Relaxed crystal structures

Ho3Fe5O12 (Ia-3d), relaxed in r2SCAN+U:
{"group": "Ia-3d", "cell": {"a": 12.343}, "sites": [["Ho", "24c", 0.125, 0, 0.25], ["Fe", "16a", 0, 0, 0], ["Fe", "24d", 0.375, 0, 0.25], ["O", "96h", 0.0264, 0.0578, 0.6509]]}
